Relaxed structures from a DFT study of these cases:
- dichlorobis(cyclopentadienyl)hafnium adsorbed on a full inhibitor layer of bis(dimethylamino)dimethylsilane (bound by SiMe2(NMe2)2 + H* → SiC4H12N* + C2H7N; 2.1 per nm²) on amorphous SiO2 with 4.1 OH per nm²
- the reaction O-H* + HfCp2Cl2 → O-Hf(C5H5)2Cl* + HCl (HfCp2Cl2 = dichlorobis(cyclopentadienyl)hafnium) at a full inhibitor layer of bis(dimethylamino)dimethylsilane (bound by SiMe2(NMe2)2 + H* → SiC4H12N* + C2H7N; 2.1 per nm²) on amorphous SiO2 with 4.1 OH per nm²
- the reaction O-H* + HfCp2Cl2 → O-Hf(C5H5)Cl2* + CpH (HfCp2Cl2 = dichlorobis(cyclopentadienyl)hafnium) at a full inhibitor layer of bis(dimethylamino)dimethylsilane (bound by SiMe2(NMe2)2 + H* → SiC4H12N* + C2H7N; 2.1 per nm²) on amorphous SiO2 with 4.1 OH per nm²
- the reaction O-[C4H12NSi]* + HfCp2Cl2 → O-Hf(C5H5)2Cl* + [C4H12NSi]Cl (HfCp2Cl2 = dichlorobis(cyclopentadienyl)hafnium) at a full inhibitor layer of bis(dimethylamino)dimethylsilane (bound by SiMe2(NMe2)2 + H* → SiC4H12N* + C2H7N; 2.1 per nm²) on amorphous SiO2 with 4.1 OH per nm²
- dichlorobis(cyclopentadienyl)hafnium adsorbed on a full inhibitor layer of bis(dimethylamino)dimethylsilane (bound by SiMe2(NMe2)2 + H* → SiC4H12N* + C2H7N; 2.1 per nm²), less one molecule per cell, on amorphous SiO2 with 4.1 OH per nm²
- the reaction O-H* + HfCp2Cl2 → O-Hf(C5H5)2Cl* + HCl (HfCp2Cl2 = dichlorobis(cyclopentadienyl)hafnium) at a full inhibitor layer of bis(dimethylamino)dimethylsilane (bound by SiMe2(NMe2)2 + H* → SiC4H12N* + C2H7N; 2.1 per nm²), less one molecule per cell, on amorphous SiO2 with 4.1 OH per nm²
- the reaction O-H* + HfCp2Cl2 → O-Hf(C5H5)Cl2* + CpH (HfCp2Cl2 = dichlorobis(cyclopentadienyl)hafnium) at a full inhibitor layer of bis(dimethylamino)dimethylsilane (bound by SiMe2(NMe2)2 + H* → SiC4H12N* + C2H7N; 2.1 per nm²), less one molecule per cell, on amorphous SiO2 with 4.1 OH per nm²
- the reaction O-[C4H12NSi]* + HfCp2Cl2 → O-Hf(C5H5)2Cl* + [C4H12NSi]Cl (HfCp2Cl2 = dichlorobis(cyclopentadienyl)hafnium) at a full inhibitor layer of bis(dimethylamino)dimethylsilane (bound by SiMe2(NMe2)2 + H* → SiC4H12N* + C2H7N; 2.1 per nm²), less one molecule per cell, on amorphous SiO2 with 4.1 OH per nm²

They can include metastable forms and reference structures, such as a clean host or a free molecule. Learned potentials proposed many of the starting structures, and made any amorphous part.

A slab (C17Cl2H49HfN3O60Si32), relaxed in r2SCAN+rVV10 with the first 34 atoms held:
164
Lattice="12.0481 0 0 -0.1842 12.0409 0 0 0 30" pbc="T T F"
H 6.495 8.504 6
H 1.397 2.37 6.221
H 5.891 4.253 6.189
H 11.44 11.547 6.235
O 0.269 11.591 6.618
O 0.771 2.226 6.933
O 8.161 3.645 7.092
H 10.633 4.226 7.212
Si 6.606 3.958 7.436
Si 6.571 8.685 7.449
Si 0.771 0.764 7.654
O 7.192 10.182 7.744
H 2.94 4.14 7.884
Si 9.444 3.98 8.027
O 5.941 2.668 8.148
O 7.549 7.546 8.092
O 5.076 8.57 8.086
O 2.237 0.405 8.21
O 6.488 5.182 8.481
O 9.145 0.083 8.704
O 11.695 0.874 8.784
O 9.067 5.368 8.81
O 3.884 10.753 8.875
O 9.703 2.679 8.951
Si 7.654 6.183 8.968
Si 7.948 10.878 9.001
Si 3.326 0.06 9.346
Si 10.2 1.178 9.301
Si 4.285 9.267 9.312
O 8.806 9.659 9.647
O 2.968 8.441 9.835
O 6.863 11.426 10.101
O 5.329 9.28 10.562
O 2.308 11.819 10.685
Si 3.007 4.299 9.334
O 3.003 5.894 9.47
O 4.476 1.164 9.664
Si 5.366 2.518 9.672
O 4.378 3.745 9.989
O 1.795 3.604 10.161
O 7.326 6.456 10.523
Si 2.845 7.024 10.584
O 6.535 2.64 10.816
O 10.313 1.08 10.906
Si 9.193 9.48 11.218
O 1.405 6.795 11.298
O 10.666 10.046 11.471
O 11.73 3.228 11.567
O 4.136 7.025 11.582
Si 1.3 3.313 11.679
O 9.014 7.971 11.747
Si 7.089 11.487 11.701
O 9.048 3.151 11.889
Si 4.973 8.394 11.909
Si 10.465 2.308 11.954
Si 7.672 7.078 11.97
Si 2.006 0.302 12.131
O 7.921 0.861 12.07
Si 7.575 2.433 12.051
O 8.162 10.359 12.108
O 1.996 1.937 12.221
O 0.297 11.885 12.329
O 6.418 7.979 12.499
O 1.666 4.578 12.656
O 5.826 11.298 12.687
Si 1.13 6.121 12.757
O 3.967 9.262 12.821
Si 11.429 10.64 12.766
O 7.95 5.943 13.063
O 0.334 9.416 13.212
O 2.736 11.608 13.248
O 11.654 6.139 13.328
O 10.746 1.795 13.45
O 7.051 2.782 13.55
H 9.343 3.891 13.791
O 1.885 7.169 13.757
Si 3.356 10.267 13.929
O 10.36 11.225 13.859
Si 1.12 8.519 14.309
H 7.906 10.231 14.259
Si 5.934 11.285 14.335
Si 10.265 0.674 14.52
H 4.633 6.958 14.545
Si 8.481 5.724 14.591
O 9.158 4.249 14.667
O 8.708 1.003 14.792
O 7.149 10.352 14.845
O 6.157 0.75 14.881
Si 7.335 1.865 14.895
Si 11.237 6.568 14.873
O 9.647 6.832 14.894
O 2.296 9.47 14.857
O 4.551 10.699 14.916
H 5.698 8.32 14.954
O -0.045 7.964 15.283
H 1.532 0.988 15.427
C 5.066 7.535 15.367
O 7.33 5.885 15.667
H 2.962 0.051 15.89
O 11.082 0.789 15.887
O 11.716 5.451 15.907
H 4.246 8.016 15.907
C 2.004 0.437 16.242
H 4.878 4.351 16.194
O 7.179 2.604 16.316
H 2.02 3.703 16.465
Si 6.042 6.462 16.509
H 10.879 9.497 16.694
N 0.967 11.393 16.693
H 2.31 6.79 16.763
H 8.081 8.328 16.777
H 9.395 10.449 16.802
H 4.078 2.308 17.019
C 5.014 5.022 17.044
H 2.225 1.146 17.05
H 0.585 2.867 17.052
H 4.854 11.849 17.15
Si 11.405 11.857 17.13
C 10.386 10.305 17.238
C 1.297 3.659 17.285
H 2.509 10.081 17.269
Si 0.413 5.278 17.37
H 4.03 5.309 17.417
C 1.609 6.695 17.597
H 10.205 6.866 17.664
H 1.074 7.642 17.689
C 7.527 8.415 17.713
H 6.994 9.38 17.696
C 1.646 10.594 17.704
H 5.533 4.487 17.838
C 4.486 1.833 17.896
N 6.638 7.284 17.89
C 5.002 0.516 17.964
H 0.971 9.833 18.102
Hf 6.89 2.084 18.176
H 1.838 3.388 18.194
H 10.233 9.986 18.272
Cl 8.472 0.386 18.443
H 2.192 6.555 18.513
H 8.259 8.457 18.529
H 2.008 11.203 18.549
H 11.03 1.748 18.608
N 11.239 5.272 18.574
C 10.337 6.409 18.648
C 11.645 0.851 18.688
H 0.625 1.163 18.892
H 9.345 6.093 18.987
C 4.637 2.426 19.173
C 5.936 7.318 19.153
C 5.462 0.299 19.285
H 5.305 6.437 19.273
H 10.702 7.189 19.336
H 5.295 8.21 19.255
H 4.359 3.431 19.446
Cl 7.69 3.856 19.498
H 11.292 0.289 19.555
H 5.761 11.443 19.641
H 0.044 3.769 19.764
C 11.433 4.632 19.86
C 5.242 1.475 20.028
H 6.649 7.33 19.987
H 10.476 4.275 20.254
H 11.866 5.315 20.609
H 5.524 1.641 21.057

A slab (C22Cl2H55HfN3O60Si32), relaxed in r2SCAN+rVV10 with the first 34 atoms held:
175
Lattice="12.0481 0 0 -0.1842 12.0409 0 0 0 30" pbc="T T F"
H 6.495 8.504 6
H 1.397 2.37 6.221
H 5.891 4.253 6.189
H 11.44 11.547 6.235
O 0.269 11.591 6.618
O 0.771 2.226 6.933
O 8.161 3.645 7.092
H 10.633 4.226 7.212
Si 6.606 3.958 7.436
Si 6.571 8.685 7.449
Si 0.771 0.764 7.654
O 7.192 10.182 7.744
H 2.94 4.14 7.884
Si 9.444 3.98 8.027
O 5.941 2.668 8.148
O 7.549 7.546 8.092
O 5.076 8.57 8.086
O 2.237 0.405 8.21
O 6.488 5.182 8.481
O 9.145 0.083 8.704
O 11.695 0.874 8.784
O 9.067 5.368 8.81
O 3.884 10.753 8.875
O 9.703 2.679 8.951
Si 7.654 6.183 8.968
Si 7.948 10.878 9.001
Si 3.326 0.06 9.346
Si 10.2 1.178 9.301
Si 4.285 9.267 9.312
O 8.806 9.659 9.647
O 2.968 8.441 9.835
O 6.863 11.426 10.101
O 5.329 9.28 10.562
O 2.308 11.819 10.685
Si 2.97 4.301 9.339
O 2.969 5.897 9.483
O 4.479 1.167 9.671
Si 5.351 2.539 9.656
O 4.34 3.743 9.986
O 1.76 3.619 10.186
O 7.351 6.465 10.53
Si 2.839 7.03 10.598
O 6.571 2.766 10.716
O 10.364 1.098 10.916
Si 9.202 9.521 11.221
O 1.42 6.791 11.357
O 10.682 10.076 11.457
O 4.14 7.037 11.586
O 11.789 3.188 11.74
Si 1.35 3.311 11.731
Si 7.093 11.534 11.685
O 9.123 3.164 11.846
O 9.018 8.02 11.763
O 7.899 0.939 11.892
Si 7.631 2.518 11.912
Si 4.991 8.396 11.917
Si 10.493 2.275 12.045
Si 7.706 7.083 11.977
Si 2.033 0.32 12.129
O 8.19 10.428 12.116
O 2.093 1.948 12.235
O 0.311 11.943 12.328
O 6.426 7.952 12.521
O 1.772 4.576 12.693
Si 11.497 10.649 12.729
O 5.836 11.344 12.673
Si 1.213 6.104 12.826
O 4.023 9.258 12.879
O 0.497 9.451 13.049
O 8.056 5.959 13.064
O 2.757 11.617 13.24
O 7.037 2.857 13.386
O 10.723 1.681 13.546
O 11.776 6.066 13.489
O 1.966 7.192 13.793
H 4.951 5.661 13.924
Si 3.386 10.299 13.949
O 10.472 11.13 13.917
H 7.79 10.202 14.113
Si 1.191 8.577 14.224
Si 5.912 11.337 14.324
O 8.522 0.821 14.394
Si 10.109 0.525 14.532
Si 7.303 1.851 14.635
Si 8.558 5.836 14.612
H 5.294 4.128 14.699
O 6.07 0.839 14.783
O 7.117 10.365 14.787
H 3.282 1.24 14.894
O 9.251 4.394 14.869
C 4.869 5.117 14.871
O 9.739 6.927 14.882
O 2.31 9.523 14.872
O 4.549 10.759 14.944
Si 11.322 6.687 14.951
H 3.806 5.006 15.081
O -0.04 8.156 15.166
H 5.4 8.317 15.267
H 8.759 3.837 15.496
H 3.745 2.772 15.616
H 1.09 3.375 15.63
O 7.378 6.172 15.627
C 3.518 1.728 15.839
H 11.953 2.137 16.048
O 7.449 2.784 15.962
O 10.315 0.542 16.128
Si 5.814 6.081 16.146
H 4.413 1.256 16.233
O 11.866 5.824 16.198
C 5.237 7.84 16.234
C 0.726 2.735 16.437
H 8.324 9.473 16.391
H 10.966 9.911 16.445
H 4.175 7.918 16.474
H 2.84 5.818 16.723
H 7.292 2.268 16.772
Cl 1.281 11.672 16.915
Si 2.109 1.641 17.006
H 5.789 8.437 16.965
H 0.324 3.386 17.211
H 4.903 3.545 17.174
H 1.825 8.305 17.235
C 8.923 9.667 17.266
C 10.31 9.898 17.3
H 2.427 4.307 17.53
H 10.312 3.068 17.574
C 2.333 5.386 17.589
Si 0.643 6.141 17.604
Cl 7.102 0.248 17.66
N 5.791 5.364 17.705
H 9.865 5.638 17.726
H 0.177 8.588 17.778
Hf 9.528 0.036 17.922
C 1.033 7.936 17.891
C 5.343 4.039 18.036
H 4.141 0.484 18.378
C 10.163 2.416 18.419
H 6.167 3.405 18.401
H 2.899 5.731 18.459
H 6.822 7.002 18.527
N 2.624 1.931 18.618
C 8.43 9.776 18.592
C 10.678 10.188 18.639
H 0.096 1.4 18.664
C 10.224 5.783 18.746
H 4.587 4.058 18.833
N 11.651 5.51 18.836
C 6.398 6.043 18.829
H 8.03 2.736 18.922
H 1.399 8.03 18.92
H 7.397 9.683 18.888
C 11.128 1.544 18.987
H 11.675 10.413 18.983
C 8.963 2.235 19.123
H 9.97 6.811 19.056
C 3.683 1.094 19.157
H 1.19 3.342 19.226
H 7.217 5.447 19.259
H 9.676 5.095 19.398
C 9.506 10.081 19.44
H 4.472 1.706 19.611
C 2.003 2.745 19.635
H 5.67 6.227 19.633
H 3.296 0.413 19.929
C 10.52 0.86 20.064
C 9.169 1.257 20.128
H 2.738 3.432 20.078
C 0.065 5.593 20.21
H 1.148 5.472 20.264
H 1.594 2.134 20.453
H 9.447 10.23 20.506
H 11.008 0.143 20.704
H 11.857 6.557 20.679
H 8.422 0.889 20.815
H 11.657 4.799 20.814

A slab (C18ClH43HfN2O60Si31), relaxed in r2SCAN+rVV10 with the first 34 atoms held:
156
Lattice="12.0481 0 0 -0.1842 12.0409 0 0 0 30" pbc="T T F"
H 6.495 8.504 6
H 1.397 2.37 6.221
H 5.891 4.253 6.189
H 11.44 11.547 6.235
O 0.269 11.591 6.618
O 0.771 2.226 6.933
O 8.161 3.645 7.092
H 10.633 4.226 7.212
Si 6.606 3.958 7.436
Si 6.571 8.685 7.449
Si 0.771 0.764 7.654
O 7.192 10.182 7.744
H 2.94 4.14 7.884
Si 9.444 3.98 8.027
O 5.941 2.668 8.148
O 7.549 7.546 8.092
O 5.076 8.57 8.086
O 2.237 0.405 8.21
O 6.488 5.182 8.481
O 9.145 0.083 8.704
O 11.695 0.874 8.784
O 9.067 5.368 8.81
O 3.884 10.753 8.875
O 9.703 2.679 8.951
Si 7.654 6.183 8.968
Si 7.948 10.878 9.001
Si 3.326 0.06 9.346
Si 10.2 1.178 9.301
Si 4.285 9.267 9.312
O 8.806 9.659 9.647
O 2.968 8.441 9.835
O 6.863 11.426 10.101
O 5.329 9.28 10.562
O 2.308 11.819 10.685
Si 3.002 4.295 9.338
O 3.005 5.891 9.486
O 4.478 1.162 9.665
Si 5.369 2.518 9.675
O 4.372 3.739 9.991
O 1.785 3.608 10.169
O 7.296 6.473 10.511
Si 2.846 7.028 10.59
O 6.533 2.65 10.823
O 10.362 1.093 10.902
Si 9.19 9.462 11.208
O 1.415 6.803 11.32
O 10.697 9.966 11.388
O 11.743 3.24 11.641
O 4.128 7.049 11.6
Si 1.307 3.318 11.695
O 8.997 7.961 11.747
Si 7.105 11.499 11.702
O 9.074 3.147 11.838
Si 4.974 8.411 11.925
O 7.987 0.862 11.98
Si 10.474 2.303 11.988
Si 7.625 2.428 12.012
Si 7.656 7.067 11.963
Si 2.006 0.312 12.121
O 8.166 10.351 12.107
O 2.003 1.939 12.228
O 0.308 11.852 12.266
O 6.407 7.967 12.526
O 1.713 4.582 12.662
Si 11.505 10.551 12.65
O 5.858 11.398 12.732
Si 1.174 6.119 12.778
O 4.004 9.284 12.88
O 7.944 5.904 13.019
O 0.466 9.353 13.059
O 2.717 11.635 13.265
O 10.768 1.681 13.45
O 11.713 6.142 13.373
O 7.123 2.679 13.543
H 4.85 5.8 13.794
O 1.949 7.158 13.784
O 10.448 11.053 13.777
Si 3.353 10.31 13.956
H 7.749 10.06 14.134
Si 1.165 8.52 14.259
H 5.108 4.175 14.415
Si 5.927 11.3 14.386
Si 10.332 0.482 14.453
Si 8.522 5.754 14.534
O 9.336 4.359 14.639
O 8.741 0.715 14.652
C 4.765 5.177 14.687
Si 7.496 1.735 14.831
O 9.631 6.943 14.767
O 7.072 10.24 14.797
H 3.706 5.118 14.94
Si 11.21 6.651 14.863
O 2.263 9.526 14.881
O 4.513 10.782 14.951
O 6.255 0.724 15.056
H 1.848 3.854 15.167
O -0.041 8.049 15.228
H 9.018 3.802 15.367
H 5.651 8.275 15.467
O 7.371 5.887 15.622
H 9.74 9.687 15.734
O 11.071 0.485 15.868
H 0.608 2.857 15.934
O 11.57 5.623 16.029
O 7.753 2.706 16.105
C 1.413 3.57 16.13
Si 5.774 5.904 16.066
H 2.474 6.652 16.238
H 1.688 0.766 16.449
C 5.42 7.7 16.367
H 4.482 3.412 16.612
H 4.382 7.89 16.641
H 2.193 3.069 16.705
C 9.636 9.886 16.789
H 8.183 2.313 16.885
H 7.866 11.222 16.888
Si 0.731 5.065 16.992
C 2.057 6.357 17.202
H 6.059 8.107 17.156
H 1.542 10.285 17.326
C 1.403 0.443 17.438
C 8.652 10.694 17.4
N 5.558 4.981 17.495
C 4.962 3.666 17.556
H 11.344 8.751 17.644
H 1.666 7.255 17.691
Hf 10.852 11.856 17.741
H 5.708 2.889 17.771
H 2.894 5.985 17.801
C 10.495 9.398 17.801
H 10.061 5.174 17.932
C 1.203 11.143 17.888
H 4.2 3.615 18.348
H 0.676 2.318 18.394
C 0.881 1.26 18.458
Cl 9.696 1.712 18.534
N -0.019 4.712 18.501
H 6.77 6.291 18.604
C 6.326 5.297 18.682
H 7.143 4.577 18.838
C 10.678 5.13 18.829
C 8.88 10.676 18.797
C 10.011 9.878 19.049
C 0.723 11.142 19.223
H 10.656 6.122 19.309
H 1.822 4.238 19.403
H 10.219 4.413 19.517
H 8.306 11.213 19.535
C 0.572 0.425 19.568
H 5.693 5.28 19.58
C 0.816 4.567 19.676
H 0.621 10.273 19.852
H 10.428 9.664 20.02
H 0.915 5.508 20.24
H 0.399 3.816 20.357
H 0.144 0.753 20.503

A slab (C18Cl2H44HfN2O60Si31), relaxed in r2SCAN+rVV10 with the first 34 atoms held:
158
Lattice="12.0481 0 0 -0.1842 12.0409 0 0 0 30" pbc="T T F"
H 6.495 8.504 6
H 1.397 2.37 6.221
H 5.891 4.253 6.189
H 11.44 11.547 6.236
O 0.269 11.591 6.618
O 0.771 2.226 6.933
O 8.161 3.645 7.092
H 10.633 4.226 7.212
Si 6.606 3.958 7.436
Si 6.571 8.685 7.449
Si 0.771 0.764 7.654
O 7.192 10.182 7.744
H 2.94 4.14 7.884
Si 9.444 3.98 8.027
O 5.941 2.668 8.148
O 7.549 7.546 8.092
O 5.076 8.57 8.086
O 2.237 0.405 8.21
O 6.488 5.182 8.481
O 9.145 0.083 8.704
O 11.695 0.874 8.784
O 9.067 5.368 8.81
O 3.884 10.753 8.875
O 9.703 2.679 8.951
Si 7.654 6.183 8.968
Si 7.948 10.878 9.001
Si 3.326 0.06 9.346
Si 10.2 1.178 9.301
Si 4.285 9.267 9.312
O 8.806 9.659 9.647
O 2.968 8.441 9.835
O 6.863 11.426 10.101
O 5.329 9.28 10.562
O 2.308 11.819 10.685
Si 3.023 4.296 9.331
O 3.018 5.89 9.475
O 4.473 1.163 9.66
Si 5.366 2.511 9.662
O 4.393 3.746 9.991
O 1.817 3.583 10.146
O 7.317 6.453 10.522
Si 2.85 7.025 10.582
O 6.561 2.615 10.767
O 10.347 1.079 10.898
Si 9.189 9.482 11.223
O 1.405 6.794 11.287
O 11.744 3.264 11.534
O 10.657 10.035 11.528
O 4.129 7.04 11.592
Si 1.315 3.31 11.664
O 9.015 7.966 11.729
Si 7.094 11.491 11.707
O 9.065 3.164 11.824
Si 10.489 2.328 11.915
Si 4.973 8.404 11.922
O 7.98 0.854 12.032
Si 7.606 2.417 11.987
Si 7.671 7.087 11.961
Si 2.001 0.281 12.141
O 8.139 10.34 12.108
O 1.965 1.917 12.219
O 0.315 11.812 12.369
O 6.415 7.973 12.507
O 1.717 4.577 12.628
O 5.85 11.372 12.734
Si 1.18 6.119 12.752
Si 11.396 10.621 12.844
O 4.005 9.269 12.878
O 7.974 5.968 13.062
O 2.746 11.61 13.265
O 10.757 1.823 13.403
O 11.728 6.1 13.371
O 0.215 9.365 13.384
O 7.056 2.778 13.462
H 9.325 3.866 13.566
O 1.941 7.19 13.728
O 10.332 11.271 13.902
Si 3.37 10.283 13.971
Si 1.138 8.474 14.378
H 7.977 10.384 14.423
Si 5.946 11.339 14.389
Si 10.309 0.747 14.535
O 9.298 4.208 14.47
Si 8.59 5.666 14.53
O 8.748 1.096 14.833
Si 7.359 1.945 14.856
Si 11.317 6.45 14.935
O 9.73 6.762 14.928
O 2.284 9.494 14.893
O 7.135 10.366 14.891
O 6.219 0.795 14.966
H 5.724 8.079 14.962
O 4.554 10.752 14.953
H 1.572 2.954 15.109
H 4.667 6.669 15.116
O 0.104 7.78 15.42
H 2.577 4.351 15.517
O 7.453 5.619 15.661
C 5.244 7.408 15.678
O 11.236 0.847 15.824
C 1.942 3.566 15.936
O 11.664 5.229 15.902
H 7.227 3.853 16.035
O 7.153 2.888 16.137
H 11.339 1.728 16.311
H 4.565 8.01 16.284
H 2.576 2.933 16.561
H 8.242 8.45 16.575
Si 6.578 6.626 16.693
H 4.551 0.891 16.887
Si 0.528 4.289 16.889
H 9.701 3.93 17.033
H 2.804 10.793 17.258
N 11.535 2.974 17.415
H 3.923 5.975 17.413
C 7.813 7.833 17.367
H 7.139 10.885 17.484
C 3.969 0.677 17.771
C 10.164 3.317 17.804
H 6.721 1.428 17.887
H 9.57 2.404 17.907
H 4.264 4.315 17.913
N 5.926 5.619 17.903
H 8.638 7.334 17.881
H 1.579 6.228 18.013
C 2.944 11.6 17.96
H 1.137 1.867 18.135
C 4.517 5.369 18.095
H 7.307 8.486 18.077
C 1.051 5.328 18.336
C 0.119 2.12 18.432
C 7.072 11.382 18.442
H 11.61 1.184 18.523
C 6.93 0.697 18.653
H 6.662 3.82 18.729
H 7.821 5.146 18.673
H 10.129 3.852 18.764
C 6.768 4.908 18.84
H 0.178 5.652 18.91
Cl 4.651 9.119 18.882
C 3.901 1.472 18.951
H 1.711 4.781 19.013
H 4.43 2.397 19.125
H 4.207 5.623 19.117
C 2.378 11.682 19.252
H 0.15 2.602 19.417
Hf 4.857 11.409 19.599
C 7.296 10.785 19.713
H 1.735 10.949 19.712
C 3.026 0.834 19.856
H 6.524 5.174 19.878
H 7.541 9.751 19.894
C 6.917 0.931 20.052
H 6.69 1.868 20.54
C 7.102 11.767 20.698
H 2.793 1.167 20.855
H 7.161 11.615 21.763
Cl 4.333 11.043 21.91

A slab (C18Cl2H44HfN2O60Si31), relaxed in r2SCAN+rVV10 with the first 34 atoms held:
158
Lattice="12.0481 0 0 -0.1842 12.0409 0 0 0 30" pbc="T T F"
H 6.495 8.504 6
H 1.397 2.37 6.221
H 5.891 4.253 6.189
H 11.44 11.547 6.236
O 0.269 11.591 6.618
O 0.771 2.226 6.933
O 8.161 3.645 7.092
H 10.633 4.226 7.212
Si 6.606 3.958 7.436
Si 6.571 8.685 7.449
Si 0.771 0.764 7.654
O 7.192 10.182 7.744
H 2.94 4.14 7.884
Si 9.444 3.98 8.027
O 5.941 2.668 8.148
O 7.549 7.546 8.092
O 5.076 8.57 8.086
O 2.237 0.405 8.21
O 6.488 5.182 8.481
O 9.145 0.083 8.704
O 11.695 0.874 8.784
O 9.067 5.368 8.81
O 3.884 10.753 8.875
O 9.703 2.679 8.951
Si 7.654 6.183 8.968
Si 7.948 10.878 9.001
Si 3.326 0.06 9.346
Si 10.2 1.178 9.301
Si 4.285 9.267 9.312
O 8.806 9.659 9.647
O 2.968 8.441 9.835
O 6.863 11.426 10.101
O 5.329 9.28 10.562
O 2.308 11.819 10.685
Si 3.022 4.294 9.331
O 3.017 5.889 9.472
O 4.473 1.162 9.661
Si 5.367 2.511 9.663
O 4.391 3.745 9.993
O 1.813 3.58 10.144
O 7.314 6.455 10.522
Si 2.85 7.024 10.578
O 6.559 2.616 10.771
O 10.345 1.08 10.898
Si 9.184 9.482 11.225
O 1.405 6.795 11.281
O 11.743 3.262 11.542
O 10.652 10.033 11.533
O 4.129 7.038 11.589
Si 1.314 3.309 11.663
O 9.01 7.968 11.732
Si 7.091 11.495 11.706
O 9.063 3.163 11.831
Si 10.486 2.326 11.919
Si 4.973 8.4 11.921
O 7.978 0.855 12.033
Si 7.602 2.418 11.994
Si 7.668 7.084 11.963
Si 1.996 0.281 12.139
O 8.133 10.341 12.11
O 1.965 1.917 12.219
O 0.309 11.816 12.364
O 6.409 7.964 12.517
O 1.721 4.577 12.622
Si 1.182 6.119 12.745
O 5.84 11.381 12.724
Si 11.397 10.621 12.844
O 4.005 9.265 12.878
O 7.979 5.961 13.057
O 2.735 11.605 13.264
O 10.751 1.817 13.407
O 11.73 6.099 13.361
O 0.227 9.37 13.378
O 7.051 2.777 13.468
H 9.318 3.859 13.575
O 1.944 7.188 13.723
O 10.338 11.265 13.911
Si 3.364 10.28 13.965
Si 1.141 8.471 14.373
H 7.965 10.378 14.419
Si 5.94 11.35 14.378
Si 10.295 0.741 14.537
O 9.292 4.203 14.478
Si 8.59 5.666 14.53
O 8.731 1.078 14.822
Si 7.35 1.942 14.864
Si 11.324 6.445 14.927
O 9.738 6.756 14.923
O 2.289 9.486 14.897
O 7.12 10.369 14.882
O 4.548 10.754 14.944
O 6.201 0.801 14.966
H 1.418 2.792 15.038
H 4.768 6.687 15.283
H 5.683 8.195 15.267
H 2.514 4.141 15.365
O 0.103 7.781 15.412
O 7.454 5.642 15.659
O 11.2 0.856 15.841
C 1.855 3.403 15.831
O 11.689 5.23 15.892
C 5.29 7.41 15.917
H 7.288 3.832 16.065
O 7.17 2.872 16.156
H 11.267 1.739 16.328
H 2.479 2.752 16.449
H 4.561 7.867 16.589
H 8.208 8.552 16.702
Si 0.538 4.231 16.836
Si 6.706 6.616 16.822
H 4.392 0.891 17.018
H 9.711 4.095 17.098
H 5.257 10.262 17.098
H 4.272 5.242 17.178
N 11.482 3.006 17.431
C 8.017 7.771 17.441
H 8.96 7.245 17.611
H 2.948 10.622 17.576
H 5.157 3.783 17.662
H 1.894 6.032 17.845
H 7.296 11.833 17.836
C 3.828 0.673 17.915
C 10.149 3.446 17.855
C 4.931 4.822 17.94
H 9.492 2.579 17.972
H 1.01 1.768 18.107
N 6.136 5.616 18.077
C 5.746 10.253 18.057
C 1.243 5.241 18.227
C 2.987 11.491 18.215
C 0.036 2.123 18.444
H 7.72 8.257 18.37
C 6.828 11.07 18.442
H 11.446 1.248 18.591
H 10.175 3.979 18.815
H 0.451 5.717 18.81
H 7.358 4.068 18.867
H 1.836 4.624 18.906
H 4.38 4.809 18.889
C 3.601 1.555 19.002
H 3.996 2.552 19.097
C 7.027 5.088 19.099
H 7.903 5.728 19.209
H 4.617 8.688 19.185
C 5.407 9.425 19.157
H 0.16 2.626 19.411
C 2.401 11.608 19.491
C 7.187 10.72 19.771
Hf 4.881 11.745 19.852
C 2.854 0.872 19.98
H 1.866 10.835 20.021
H 6.514 5.049 20.067
C 6.323 9.7 20.204
Cl 6.393 1.643 20.356
H 7.954 11.195 20.362
H 2.576 1.253 20.95
H 6.314 9.252 21.184
Cl 4.276 11.105 22.079
